Relaxed structures from a DFT study of a C dangling bond (backed by three Si) near the interface of SiO2 on the polar faces of 4H-SiC (model 3)

They can include metastable forms and reference structures, such as a clean host or a free molecule. Learned potentials proposed many of the starting structures, and made any amorphous part.

A periodic cell (C91H7O62Si119, charge -1), relaxed in r2SCAN:
279
Lattice="11.0972 0 0 -0.4268 11.089 0 -0.2774 0.1456 26.3739" pbc="T T T"
C 4.126 4.499 0.594
C 3.272 7.49 0.586
C 0.033 0.056 0.746
C 8.026 0.795 0.664
C 5.041 1.534 0.689
C 1.964 2.188 0.737
C 10.13 3.016 0.725
C 7.133 3.766 0.67
C 1.155 5.224 0.739
C 5.508 9.652 0.664
C 9.296 5.97 0.789
C 6.309 6.714 0.757
C 0.335 8.178 0.79
C 8.508 8.985 0.819
C 2.419 10.418 0.831
Si 3.767 2.705 1.176
Si 4.202 10.959 1.225
Si 9.76 1.266 1.262
Si 6.671 2.014 1.274
Si 0.734 3.495 1.324
Si 8.84 4.239 1.31
Si 5.848 4.979 1.29
Si 2.872 5.735 1.254
Si 8.026 7.207 1.336
Si 5.012 7.956 1.29
Si -0.104 6.459 1.359
Si 2.034 8.671 1.367
Si 10.228 9.451 1.399
Si 7.167 10.194 1.352
Si 1.631 0.551 1.606
C 9.728 1.279 3.196
C 6.737 2.028 3.2
C 3.712 2.769 3.161
C 0.745 3.501 3.223
C 8.854 4.239 3.211
C 5.857 4.981 3.187
C 2.883 5.732 3.172
C -0.098 6.461 3.247
C 8.014 7.218 3.226
C 5.007 7.943 3.192
C 7.162 10.166 3.232
C 4.164 10.882 3.193
C 2.038 8.668 3.258
C 10.175 9.428 3.28
C 1.614 0.546 3.402
Si 6.291 0.307 3.829
Si 8.433 2.509 3.826
Si 5.431 3.248 3.8
Si 2.462 3.997 3.815
Si 10.563 4.736 3.848
Si 7.572 5.473 3.825
Si 4.583 6.216 3.817
Si 6.72 8.437 3.835
Si 3.744 9.179 3.849
Si 3.352 1.053 3.866
Si 0.311 1.794 3.892
Si 1.612 6.946 3.859
Si 9.724 7.698 3.869
Si 0.768 9.891 3.933
Si 8.874 10.657 3.86
C 6.301 0.295 5.737
C 8.44 2.514 5.737
C 5.441 3.257 5.716
C 2.459 4.004 5.732
C 7.577 5.476 5.73
C 4.586 6.217 5.724
C 6.72 8.429 5.738
C 3.328 1.046 5.767
C 0.321 1.789 5.781
C 10.571 4.741 5.75
C 1.61 6.952 5.76
C 9.719 7.696 5.766
C 3.739 9.171 5.756
C 0.761 9.902 5.813
C 8.868 10.649 5.761
Si 6.723 2.023 6.338
Si 8.863 4.243 6.349
Si 5.864 4.982 6.339
Si 1.613 0.555 6.394
Si 9.713 1.287 6.375
Si 3.741 2.775 6.357
Si 0.758 3.516 6.376
Si 2.886 5.721 6.366
Si -0.096 6.465 6.38
Si 8.006 7.2 6.359
Si 5.012 7.936 6.362
Si 2.042 8.67 6.401
Si 10.143 9.417 6.402
Si 7.154 10.151 6.36
Si 4.171 10.895 6.371
C 6.721 2.019 8.231
C 3.733 2.773 8.249
C 8.871 4.249 8.239
C 5.863 4.986 8.234
C 1.605 0.554 8.296
C 9.717 1.28 8.259
C 0.761 3.514 8.274
C 2.883 5.725 8.266
C -0.09 6.475 8.278
C 8.013 7.203 8.25
C 5.011 7.933 8.259
C 2.035 8.675 8.298
C 10.145 9.419 8.301
C 7.157 10.14 8.257
C 4.163 10.892 8.263
Si 7.155 3.753 8.832
Si 10.989 0.058 8.926
Si 8.008 0.782 8.858
Si 5.004 1.537 8.866
Si 2.041 2.283 8.913
Si 10.146 3.003 8.871
Si 4.153 4.489 8.882
Si 1.181 5.239 8.908
Si 9.299 5.979 8.877
Si 6.308 6.712 8.864
Si 3.307 7.439 8.918
Si 0.329 8.196 8.941
Si 8.443 8.916 8.915
Si 5.445 9.657 8.88
Si 2.458 10.403 8.912
C 8.001 0.77 10.736
C 7.16 3.755 10.701
C 6.316 6.715 10.748
C -0.115 0.065 10.843
C 4.993 1.535 10.757
C 2.043 2.289 10.828
C 10.147 2.993 10.756
C 4.145 4.49 10.782
C 1.174 5.242 10.814
C 9.316 5.984 10.769
C 3.298 7.434 10.834
C 8.454 8.906 10.836
C 5.441 9.65 10.771
C 2.453 10.407 10.813
C 0.335 8.21 10.868
Si 6.72 2.022 11.283
Si 8.878 4.247 11.31
Si 5.873 4.986 11.307
Si 1.605 0.56 11.439
Si 9.665 1.293 11.425
Si 0.738 3.516 11.412
Si 8.022 7.16 11.436
Si 5.022 7.92 11.391
Si 7.153 10.139 11.387
Si 4.17 10.892 11.39
Si 3.759 2.78 11.465
Si 2.871 5.703 11.474
Si -0.088 6.479 11.464
Si 2.048 8.698 11.491
Si 10.148 9.438 11.514
C 6.715 2.002 13.097
C 8.904 4.259 13.136
C 5.856 4.991 13.127
C 1.605 0.593 13.326
C 0.708 3.522 13.296
C 5.027 7.886 13.269
C 7.139 10.115 13.266
C 4.189 10.887 13.278
C 9.612 1.303 13.356
C 2.864 5.681 13.44
C -0.063 6.491 13.389
C 8.027 7.115 13.368
C 2.08 8.726 13.433
C 3.791 2.786 13.452
C 10.153 9.465 13.484
Si 6.322 0.338 13.775
Si 0.238 1.799 13.845
Si 6.739 8.357 13.848
Si 3.36 1.029 13.92
Si 8.283 2.658 13.863
Si 5.647 3.305 13.893
Si 10.512 4.763 13.89
Si 7.535 5.27 13.885
Si 4.632 6.144 13.866
Si 2.387 3.919 14.045
Si 1.65 7 14.04
Si 9.714 7.688 14.021
Si 3.853 9.166 13.966
Si 8.776 10.666 14.002
Si 0.806 9.997 14.071
C 7.163 3.733 15.114
O 6.441 0.558 15.394
O 3.423 0.85 15.545
O 0.091 1.868 15.46
O 10.207 4.827 15.523
O 4.853 5.945 15.479
H 9.7 7.654 15.504
O 6.701 8.256 15.476
O 4.222 9.148 15.602
O 8.454 10.682 15.639
O 2.049 3.641 15.682
O 1.775 7.2 15.679
O 1.014 10.247 15.72
H 7.169 3.726 16.199
Si 1.013 2.649 16.526
Si 5.544 8.748 16.499
Si 7.105 11.106 16.458
Si 2.401 0.169 16.598
Si 10.509 4.882 17.109
Si 4.71 6.045 17.076
Si 1.865 6.754 17.233
O 1.705 1.448 17.343
O 6.295 9.953 17.286
O 7.906 1.202 17.47
O 0.001 3.428 17.52
O 0.589 5.87 17.503
O 3.176 5.865 17.494
O 5.205 7.534 17.513
O 5.516 4.859 17.797
O 2.732 10.53 17.811
O 9.32 5.491 18.03
O 1.832 7.85 18.421
Si 7.605 1.663 18.97
O 7.046 3.179 19.012
Si 5.73 4.098 19.207
O 10.511 7.645 19.424
Si 2.59 10.527 19.427
Si 9.63 6.264 19.455
O 4.472 3.164 19.617
O 6.527 0.68 19.692
Si 0.914 8.217 19.723
O 9.001 1.597 19.786
O 1.161 9.83 19.828
O 3.84 9.609 19.916
O 8.18 6.669 20.02
O 3.07 0.935 20.058
O 5.979 5.216 20.342
O 10.433 5.167 20.354
O 5.887 7.867 20.514
Si 3.848 2.18 20.76
Si 6.774 6.546 20.803
Si 4.781 8.928 21.046
O 1.359 7.627 21.171
Si 6.278 0.6 21.309
Si 9.056 1.685 21.398
O 5.025 1.545 21.672
O 2.917 3.057 21.735
O 9.415 3.188 21.821
Si 10.36 4.492 21.825
O 5.583 10.157 21.752
O 10.122 0.652 22.012
O 7.602 1.24 21.981
O 3.814 8.12 22.042
O 2.782 5.698 22.087
Si 2.465 7.275 22.309
O 0.695 4.133 22.449
O 7.103 6.37 22.378
Si 2.299 4.25 22.632
O 9.643 5.572 22.763
O 8.718 9.64 23.255
Si 8.257 5.989 23.443
Si 9.486 11.056 23.461
O 2.006 7.609 23.858
O -0.138 11.007 24.115
O 2.718 4.181 24.203
O 8.667 7.282 24.298
Si 8.043 8.74 24.424
O 9.022 0.84 24.47
O 7.796 4.896 24.504
O 6.439 8.601 24.524
O 7.149 2.438 24.63
O 5.304 4.19 24.568
O 5.991 11.081 24.621
O 4.055 6.41 24.744
O 3.957 9.116 24.673
Si 3.929 4.822 25.108
Si 3.164 7.742 25.055
Si 7.569 1.003 25.19
Si 6.753 3.869 25.195
Si 5.381 9.685 25.189
Si 0.817 0.388 25.562
O 1.342 1.964 25.691
O 8.543 9.428 25.789
O 1.729 10.534 25.781
H 9.882 3.182 26
H 0.824 5.363 26.014
H 6.051 6.859 26.035
H 9.052 6.13 26.075
H 0.056 8.337 26.066

A periodic cell (C91H7O62Si119, net moment 1 μB), relaxed in r2SCAN:
279
Lattice="11.0972 0 0 -0.4268 11.089 0 -0.2774 0.1456 26.3739" pbc="T T T"
C 4.122 4.502 0.59
C 3.27 7.487 0.579
C 0.035 0.054 0.738
C 8.032 0.79 0.66
C 1.954 2.185 0.733
C 10.128 3.014 0.717
C 7.136 3.769 0.666
C 1.152 5.223 0.733
C 6.311 6.71 0.748
C 5.508 9.644 0.663
C 5.036 1.531 0.847
C 9.296 5.971 0.782
C 0.33 8.175 0.78
C 8.507 8.985 0.809
C 2.411 10.411 0.825
Si 3.707 2.762 1.21
Si 9.771 1.265 1.263
Si 6.755 2.035 1.304
Si 0.724 3.5 1.323
Si 8.849 4.246 1.31
Si 5.849 4.982 1.293
Si 2.863 5.742 1.254
Si 8.027 7.206 1.332
Si 5.01 7.941 1.289
Si 4.186 10.874 1.263
Si -0.106 6.459 1.357
Si 2.026 8.659 1.364
Si 10.226 9.448 1.396
Si 7.171 10.187 1.358
Si 1.624 0.546 1.606
C 9.73 1.277 3.19
C 6.735 2.025 3.202
C 3.719 2.764 3.159
C 0.745 3.5 3.218
C 8.855 4.239 3.206
C 5.858 4.981 3.184
C 2.883 5.732 3.167
C -0.098 6.461 3.241
C 8.015 7.217 3.219
C 5.008 7.94 3.187
C 7.164 10.164 3.231
C 4.167 10.883 3.195
C 2.037 8.666 3.251
C 10.175 9.426 3.274
C 1.614 0.544 3.397
Si 6.301 0.299 3.84
Si 8.445 2.512 3.833
Si 5.436 3.257 3.81
Si 2.455 4.004 3.82
Si 7.576 5.476 3.828
Si 4.583 6.215 3.822
Si 6.722 8.432 3.839
Si 3.343 1.048 3.874
Si 0.312 1.794 3.896
Si 10.564 4.738 3.851
Si 1.609 6.945 3.862
Si 9.725 7.697 3.87
Si 3.741 9.165 3.854
Si 0.766 9.887 3.935
Si 8.878 10.654 3.864
C 6.301 0.294 5.734
C 8.439 2.513 5.732
C 5.442 3.256 5.712
C 2.461 4.001 5.726
C 10.572 4.74 5.747
C 7.578 5.475 5.726
C 4.587 6.216 5.721
C 6.721 8.428 5.735
C 3.33 1.045 5.763
C 0.321 1.787 5.778
C 1.611 6.951 5.756
C 9.719 7.695 5.762
C 3.739 9.171 5.751
C 0.761 9.901 5.81
C 8.869 10.648 5.757
Si 6.724 2.022 6.345
Si 5.866 4.984 6.343
Si 1.611 0.553 6.399
Si 9.714 1.284 6.38
Si 3.741 2.774 6.363
Si 0.757 3.514 6.38
Si 8.864 4.244 6.353
Si 2.888 5.721 6.37
Si -0.096 6.465 6.383
Si 8.008 7.2 6.363
Si 5.014 7.935 6.366
Si 2.041 8.669 6.405
Si 10.143 9.415 6.407
Si 7.156 10.148 6.365
Si 4.172 10.893 6.377
C 6.721 2.018 8.228
C 3.734 2.772 8.246
C 8.872 4.248 8.235
C 5.863 4.985 8.231
C 8.014 7.202 8.248
C 1.606 0.553 8.293
C 9.717 1.279 8.256
C 0.762 3.513 8.27
C 2.883 5.723 8.262
C -0.09 6.474 8.275
C 5.011 7.932 8.256
C 2.035 8.674 8.295
C 10.145 9.419 8.299
C 7.157 10.14 8.254
C 4.163 10.891 8.26
Si 7.156 3.753 8.834
Si 10.99 0.057 8.929
Si 8.009 0.781 8.861
Si 5.004 1.536 8.869
Si 2.041 2.282 8.916
Si 10.147 3.003 8.874
Si 4.153 4.489 8.885
Si 1.181 5.239 8.911
Si 9.3 5.979 8.88
Si 6.308 6.711 8.867
Si 3.307 7.438 8.92
Si 0.329 8.195 8.944
Si 8.443 8.915 8.918
Si 5.445 9.656 8.883
Si 2.458 10.401 8.915
C 8.002 0.769 10.734
C 7.16 3.755 10.698
C 6.316 6.715 10.746
C -0.115 0.065 10.841
C 4.993 1.535 10.754
C 2.044 2.289 10.826
C 10.147 2.993 10.754
C 4.145 4.49 10.78
C 1.175 5.242 10.812
C 9.316 5.983 10.767
C 3.298 7.433 10.831
C 8.454 8.905 10.834
C 5.442 9.65 10.768
C 2.454 10.406 10.81
C 0.335 8.21 10.866
Si 6.721 2.022 11.285
Si 8.878 4.247 11.312
Si 5.873 4.985 11.309
Si 1.605 0.56 11.441
Si 9.666 1.293 11.428
Si 0.738 3.516 11.413
Si 8.022 7.159 11.438
Si 5.022 7.919 11.393
Si 7.153 10.138 11.389
Si 4.17 10.891 11.392
Si 3.76 2.78 11.468
Si 2.871 5.703 11.476
Si -0.088 6.479 11.466
Si 2.049 8.698 11.493
Si 10.148 9.438 11.517
C 6.715 2.002 13.096
C 8.904 4.258 13.134
C 5.855 4.991 13.126
C 1.605 0.593 13.325
C 0.708 3.522 13.295
C 5.027 7.886 13.267
C 7.139 10.114 13.265
C 4.189 10.887 13.276
C 9.612 1.303 13.354
C 3.791 2.786 13.45
C 2.864 5.681 13.437
C -0.064 6.491 13.387
C 8.026 7.115 13.367
C 2.08 8.726 13.43
C 10.153 9.464 13.482
Si 6.322 0.338 13.775
Si 0.238 1.799 13.846
Si 6.739 8.357 13.849
Si 3.36 1.029 13.92
Si 8.283 2.658 13.863
Si 5.647 3.305 13.894
Si 10.512 4.763 13.89
Si 7.535 5.27 13.885
Si 4.632 6.144 13.866
Si 2.387 3.919 14.045
Si 1.65 7 14.038
Si 9.714 7.687 14.021
Si 3.853 9.166 13.966
Si 8.777 10.665 14.003
Si 0.806 9.998 14.071
C 7.163 3.733 15.113
O 6.441 0.558 15.392
O 3.423 0.85 15.544
O 0.091 1.869 15.459
O 10.206 4.827 15.521
O 4.851 5.945 15.479
H 9.7 7.654 15.504
O 6.7 8.257 15.476
O 4.221 9.149 15.6
O 8.454 10.683 15.638
O 2.049 3.642 15.68
O 1.775 7.201 15.676
O 1.014 10.247 15.718
H 7.169 3.726 16.199
Si 1.014 2.651 16.527
Si 5.543 8.749 16.499
Si 7.104 11.106 16.457
Si 2.401 0.171 16.598
Si 10.508 4.883 17.107
Si 4.706 6.048 17.076
Si 1.863 6.756 17.23
O 1.706 1.449 17.343
O 6.294 9.955 17.286
O 7.905 1.206 17.466
O 0.003 3.432 17.519
O 0.582 5.878 17.501
O 3.172 5.865 17.492
O 5.201 7.537 17.513
O 5.513 4.864 17.799
O 2.73 10.532 17.812
O 9.317 5.49 18.027
O 1.831 7.854 18.418
Si 7.602 1.668 18.963
O 7.04 3.181 19.014
Si 5.726 4.102 19.207
Si 9.627 6.266 19.447
O 10.509 7.646 19.425
Si 2.587 10.53 19.426
O 4.468 3.17 19.623
O 6.531 0.68 19.691
Si 0.912 8.219 19.715
O 8.998 1.609 19.783
O 1.159 9.831 19.832
O 3.837 9.614 19.92
O 8.179 6.672 20.019
O 3.069 0.936 20.063
O 5.978 5.217 20.348
O 10.427 5.168 20.352
O 5.885 7.872 20.513
Si 3.849 2.18 20.76
Si 6.772 6.551 20.794
Si 4.781 8.933 21.044
O 1.36 7.624 21.166
Si 6.28 0.601 21.304
Si 9.054 1.692 21.39
O 5.03 1.548 21.674
O 2.92 3.05 21.748
O 9.411 3.191 21.834
Si 10.358 4.494 21.819
O 5.582 10.16 21.758
O 10.128 0.66 22.002
O 7.606 1.234 21.986
O 3.817 8.125 22.049
O 2.792 5.697 22.088
Si 2.468 7.274 22.295
O 0.694 4.138 22.447
O 7.104 6.384 22.375
Si 2.296 4.251 22.622
O 9.648 5.574 22.768
O 8.73 9.637 23.247
Si 8.259 5.997 23.428
Si 9.494 11.056 23.44
O 2.01 7.598 23.854
O -0.133 11.011 24.108
O 2.709 4.189 24.203
O 8.663 7.28 24.307
Si 8.051 8.742 24.414
O 9.026 0.833 24.46
O 7.786 4.904 24.492
O 6.444 8.618 24.513
O 5.288 4.153 24.594
O 7.138 2.432 24.653
O 4.075 6.413 24.748
O 3.953 9.118 24.678
O 5.957 11.105 24.656
Si 3.163 7.736 25.043
Si 3.92 4.828 25.096
Si 7.585 0.995 25.181
Si 6.76 3.879 25.186
Si 5.379 9.679 25.18
Si 0.817 0.389 25.553
O 1.352 1.966 25.689
O 8.536 9.44 25.782
O 1.738 10.543 25.776
H 9.883 3.183 25.992
H 0.821 5.364 26.008
H 6.052 6.855 26.026
H 9.053 6.131 26.067
H 0.052 8.333 26.056

A periodic cell (C91H7O62Si119, charge +1), relaxed in r2SCAN:
279
Lattice="11.0972 0 0 -0.4268 11.089 0 -0.2774 0.1456 26.3739" pbc="T T T"
C 4.126 4.501 0.591
C 3.276 7.484 0.574
C 0.041 0.052 0.733
C 8.039 0.787 0.656
C 1.954 2.18 0.728
C 10.132 3.013 0.71
C 7.139 3.771 0.661
C 1.156 5.223 0.727
C 6.315 6.709 0.742
C 5.514 9.643 0.661
C 9.3 5.971 0.774
C 0.333 8.175 0.773
C 8.51 8.985 0.801
C 2.41 10.41 0.82
C 5.04 1.531 0.974
Si 3.694 2.781 1.217
Si 9.781 1.264 1.259
Si 6.791 2.043 1.298
Si 0.724 3.504 1.319
Si 8.857 4.249 1.304
Si 5.852 4.984 1.292
Si 2.863 5.745 1.252
Si 8.031 7.205 1.327
Si 5.012 7.934 1.285
Si 4.189 10.844 1.269
Si -0.104 6.458 1.351
Si 2.028 8.651 1.358
Si 10.229 9.445 1.391
Si 7.178 10.183 1.357
Si 1.625 0.543 1.605
C 9.734 1.275 3.185
C 6.728 2.021 3.21
C 3.725 2.76 3.179
C 0.747 3.499 3.212
C 8.858 4.239 3.199
C 5.861 4.98 3.181
C 2.884 5.731 3.165
C -0.097 6.46 3.236
C 8.017 7.217 3.214
C 5.011 7.938 3.183
C 2.038 8.664 3.246
C 7.167 10.162 3.228
C 4.17 10.887 3.21
C 10.178 9.425 3.268
C 1.617 0.542 3.394
Si 6.309 0.291 3.845
Si 8.461 2.515 3.829
Si 5.441 3.263 3.817
Si 2.448 4.012 3.821
Si 10.567 4.739 3.849
Si 7.579 5.477 3.826
Si 4.584 6.214 3.822
Si 6.725 8.429 3.838
Si 3.339 1.044 3.885
Si 0.314 1.793 3.896
Si 1.608 6.943 3.862
Si 9.726 7.696 3.868
Si 3.739 9.149 3.854
Si 0.766 9.884 3.935
Si 8.883 10.651 3.863
C 6.302 0.292 5.736
C 8.438 2.511 5.725
C 5.443 3.256 5.715
C 2.463 3.999 5.726
C 10.573 4.738 5.743
C 7.579 5.475 5.722
C 4.588 6.215 5.718
C 6.723 8.426 5.731
C 3.74 9.172 5.748
C 3.329 1.044 5.768
C 0.322 1.786 5.774
C 1.612 6.95 5.753
C 9.721 7.693 5.758
C 0.761 9.9 5.807
C 8.87 10.645 5.754
Si 6.726 2.021 6.347
Si 5.868 4.987 6.346
Si 1.609 0.55 6.403
Si 9.716 1.28 6.379
Si 3.741 2.774 6.367
Si 0.756 3.512 6.382
Si 8.865 4.247 6.352
Si 2.889 5.723 6.372
Si -0.095 6.464 6.384
Si 8.01 7.199 6.363
Si 5.019 7.933 6.366
Si 2.038 8.667 6.407
Si 10.144 9.412 6.407
Si 7.161 10.144 6.367
Si 4.173 10.89 6.381
C 6.721 2.018 8.226
C 3.734 2.771 8.247
C 8.871 4.247 8.232
C 5.863 4.984 8.229
C 8.013 7.202 8.245
C 1.605 0.553 8.293
C 9.716 1.279 8.252
C 0.761 3.512 8.268
C 2.883 5.723 8.261
C -0.09 6.474 8.273
C 5.01 7.932 8.253
C 2.035 8.674 8.293
C 10.145 9.418 8.296
C 7.157 10.139 8.251
C 4.162 10.89 8.259
Si 7.156 3.752 8.835
Si 10.989 0.056 8.931
Si 8.009 0.78 8.862
Si 5.004 1.535 8.872
Si 2.04 2.281 8.92
Si 10.146 3.002 8.875
Si 4.153 4.488 8.888
Si 1.181 5.238 8.914
Si 9.3 5.978 8.882
Si 6.309 6.71 8.868
Si 3.306 7.437 8.923
Si 0.329 8.194 8.947
Si 8.444 8.913 8.921
Si 5.446 9.655 8.884
Si 2.457 10.4 8.918
C 8 0.77 10.732
C 7.158 3.755 10.696
C 6.314 6.715 10.744
C 10.98 0.066 10.839
C 4.991 1.536 10.754
C 2.041 2.29 10.825
C 10.145 2.994 10.752
C 4.142 4.49 10.78
C 1.173 5.243 10.811
C 9.315 5.984 10.765
C 3.295 7.434 10.83
C 8.452 8.906 10.832
C 5.439 9.65 10.767
C 2.451 10.407 10.809
C 0.333 8.211 10.864
Si 6.718 2.023 11.287
Si 8.876 4.248 11.315
Si 5.87 4.987 11.312
Si 1.602 0.561 11.444
Si 9.662 1.294 11.431
Si 0.735 3.518 11.417
Si 8.019 7.161 11.442
Si 5.019 7.92 11.396
Si 7.15 10.139 11.392
Si 4.167 10.892 11.395
Si 3.757 2.781 11.473
Si 2.868 5.704 11.481
Si -0.09 6.48 11.47
Si 2.046 8.699 11.498
Si 10.145 9.439 11.521
C 6.712 2.002 13.095
C 8.901 4.259 13.134
C 5.853 4.992 13.126
C 1.603 0.594 13.324
C 0.705 3.523 13.294
C 5.024 7.886 13.267
C 7.136 10.114 13.264
C 4.187 10.888 13.275
C 9.609 1.304 13.354
C 3.788 2.787 13.449
C 2.862 5.682 13.437
C -0.066 6.492 13.387
C 8.024 7.115 13.366
C 2.077 8.728 13.429
C 10.151 9.466 13.481
Si 6.319 0.338 13.777
Si 0.235 1.801 13.849
Si 3.357 1.029 13.923
Si 8.279 2.66 13.867
Si 5.644 3.305 13.896
Si 10.509 4.764 13.893
Si 7.533 5.27 13.889
Si 4.629 6.144 13.871
Si 6.735 8.357 13.852
Si 2.384 3.92 14.049
Si 1.648 7.002 14.042
Si 9.712 7.689 14.024
Si 3.85 9.167 13.97
Si 8.773 10.666 14.006
Si 0.803 9.999 14.075
C 7.159 3.734 15.114
O 6.439 0.559 15.391
O 3.42 0.85 15.544
O 0.086 1.872 15.46
O 10.199 4.828 15.52
O 4.852 5.942 15.48
H 9.697 7.657 15.506
O 6.696 8.257 15.476
O 4.22 9.151 15.6
O 8.45 10.683 15.637
O 2.045 3.641 15.679
O 1.776 7.204 15.676
O 1.012 10.249 15.718
H 7.164 3.729 16.199
Si 1.009 2.652 16.53
Si 5.54 8.75 16.503
Si 7.101 11.108 16.46
Si 2.398 0.172 16.602
Si 10.503 4.886 17.108
Si 4.704 6.046 17.079
Si 1.861 6.757 17.232
O 1.702 1.45 17.343
O 6.291 9.956 17.286
O 7.901 1.211 17.463
O -0.002 3.434 17.52
O 0.577 5.882 17.495
O 3.168 5.862 17.489
O 5.196 7.537 17.513
O 5.512 4.865 17.803
O 2.728 10.533 17.814
O 9.312 5.493 18.027
O 1.832 7.854 18.419
Si 7.6 1.67 18.961
O 7.037 3.182 19.019
Si 5.724 4.104 19.211
Si 9.623 6.272 19.444
O 10.508 7.649 19.422
Si 2.583 10.532 19.428
O 4.464 3.176 19.629
O 6.533 0.677 19.69
Si 0.909 8.221 19.714
O 8.998 1.609 19.778
O 1.157 9.832 19.835
O 3.834 9.616 19.923
O 8.176 6.681 20.016
O 3.069 0.938 20.066
O 5.979 5.219 20.352
O 10.418 5.174 20.354
O 5.879 7.876 20.506
Si 3.851 2.179 20.762
Si 6.769 6.559 20.787
Si 4.778 8.935 21.042
O 1.358 7.622 21.165
Si 6.282 0.598 21.302
Si 9.054 1.692 21.383
O 5.035 1.549 21.676
O 2.923 3.043 21.76
O 9.406 3.189 21.833
Si 10.352 4.493 21.816
O 5.579 10.159 21.764
O 10.137 0.666 21.995
O 7.612 1.222 21.988
O 2.796 5.694 22.09
O 3.817 8.125 22.053
Si 2.469 7.271 22.286
O 0.689 4.137 22.443
O 7.103 6.404 22.372
Si 2.29 4.249 22.616
O 9.643 5.563 22.779
O 8.743 9.636 23.241
Si 8.255 6.007 23.421
Si 9.506 11.055 23.425
O 2.016 7.587 23.855
O -0.123 11.011 24.102
O 2.695 4.193 24.207
O 8.669 7.282 24.311
Si 8.063 8.745 24.407
O 9.038 0.819 24.462
O 7.757 4.931 24.495
O 6.454 8.632 24.511
O 5.272 4.111 24.606
O 7.166 2.439 24.653
O 3.956 9.116 24.682
O 5.944 11.122 24.669
O 4.092 6.405 24.753
Si 3.171 7.728 25.031
Si 3.914 4.821 25.087
Si 7.597 0.994 25.169
Si 6.759 3.881 25.176
Si 5.383 9.682 25.17
Si 0.822 0.389 25.544
O 1.359 1.967 25.69
O 8.543 9.444 25.78
O 1.748 10.546 25.776
H 9.887 3.182 25.985
H 0.825 5.364 26.002
H 6.055 6.853 26.02
H 0.054 8.331 26.049
H 9.057 6.133 26.059
